Relaxed structures: Rh(111) on SrO(001) (rock salt structure)

The metal film is strained to fit the substrate, and the learned potential PET-MAD placed it. DFT then relaxed the substrate's upper half and the film's two nearest planes, with the rest of the film rigid.

The substrate's slab alone (28 O and 28 Sr atoms), relaxed in r2SCAN+rVV10:
56
Lattice="3.6347 7.2695 0 -10.9042 3.6347 0 0 0 28.1535" pbc="T T F"
Sr 0 -0.001 5.5
Sr -7.27 3.634 5.5
Sr -3.635 3.634 5.5
Sr 0 3.634 5.5
Sr -7.27 7.269 5.5
Sr -3.635 7.269 5.5
Sr 0 7.269 5.5
O -5.452 1.817 5.555
O -1.817 1.817 5.555
O -9.087 5.451 5.555
O -5.452 5.451 5.555
O -1.817 5.451 5.555
O 1.817 5.451 5.555
O -5.452 9.086 5.555
O 0 0 8.036
Sr -5.452 1.817 8.036
Sr -1.817 1.817 8.036
O -7.27 3.635 8.036
O -3.635 3.635 8.036
O 0 3.635 8.036
Sr -9.087 5.452 8.036
Sr -5.452 5.452 8.036
Sr -1.817 5.452 8.036
Sr 1.817 5.452 8.036
O -7.269 7.27 8.036
O -3.635 7.27 8.036
O 0 7.27 8.036
Sr -5.452 9.087 8.036
Sr 0 0 10.616
O -5.452 1.817 10.644
O -1.817 1.817 10.644
Sr -7.27 3.635 10.616
Sr -3.635 3.635 10.616
Sr 0 3.634 10.616
O -9.087 5.452 10.644
O -5.452 5.452 10.644
O -1.817 5.452 10.644
O 1.817 5.452 10.644
Sr -7.27 7.269 10.616
Sr -3.635 7.269 10.616
Sr 0 7.269 10.616
O -5.452 9.086 10.644
O 0 0 13.1
O -7.269 3.634 13.1
O -3.635 3.634 13.1
O 0 3.634 13.1
O -7.269 7.269 13.1
O -3.635 7.269 13.1
O 0 7.269 13.1
Sr -5.452 1.817 13.16
Sr -1.817 1.817 13.16
Sr -9.087 5.452 13.16
Sr -5.452 5.452 13.16
Sr -1.817 5.452 13.16
Sr 1.817 5.452 13.16
Sr -5.452 9.087 13.16

The strained film alone (60 Rh atoms), relaxed in r2SCAN+rVV10:
60
Lattice="3.6347 7.2695 0 -10.9042 3.6347 0 0 0 28.1535" pbc="T T F"
Rh 0.136 0.396 15.481
Rh -3.983 2.334 15.481
Rh -1.318 2.577 15.481
Rh 1.348 2.819 15.481
Rh -8.102 4.273 15.481
Rh -5.437 4.515 15.481
Rh -2.771 4.758 15.481
Rh -0.106 5 15.481
Rh 2.559 5.242 15.481
Rh -6.891 6.696 15.481
Rh -4.225 6.938 15.481
Rh -1.56 7.181 15.481
Rh 1.106 7.423 15.481
Rh -5.679 9.119 15.481
Rh -3.014 9.361 15.481
Rh -2.589 1.692 17.645
Rh 0.076 1.934 17.645
Rh -9.374 3.388 17.645
Rh -6.709 3.63 17.645
Rh -4.043 3.873 17.645
Rh -1.378 4.115 17.645
Rh 1.288 4.357 17.645
Rh -8.163 5.811 17.645
Rh -5.497 6.054 17.645
Rh -2.832 6.296 17.645
Rh -0.166 6.538 17.645
Rh 2.499 6.78 17.645
Rh -6.951 8.234 17.645
Rh -4.286 8.477 17.645
Rh -1.62 8.719 17.645
Rh -1.193 1.05 19.807
Rh -7.978 2.747 19.807
Rh -5.313 2.989 19.807
Rh -2.647 3.231 19.807
Rh 0.018 3.474 19.807
Rh -9.432 4.927 19.807
Rh -6.766 5.17 19.807
Rh -4.101 5.412 19.807
Rh -1.435 5.654 19.807
Rh 1.23 5.897 19.807
Rh -8.22 7.351 19.807
Rh -5.555 7.593 19.807
Rh -2.889 7.835 19.807
Rh -0.224 8.078 19.807
Rh -7.009 9.774 19.807
Rh 0.18 0.404 21.994
Rh -3.939 2.343 21.994
Rh -1.274 2.585 21.994
Rh 1.392 2.827 21.994
Rh -8.059 4.281 21.994
Rh -5.393 4.524 21.994
Rh -2.728 4.766 21.994
Rh -0.062 5.008 21.994
Rh 2.603 5.251 21.994
Rh -6.847 6.705 21.994
Rh -4.182 6.947 21.994
Rh -1.516 7.189 21.994
Rh 1.149 7.431 21.994
Rh -5.636 9.128 21.994
Rh -2.97 9.37 21.994
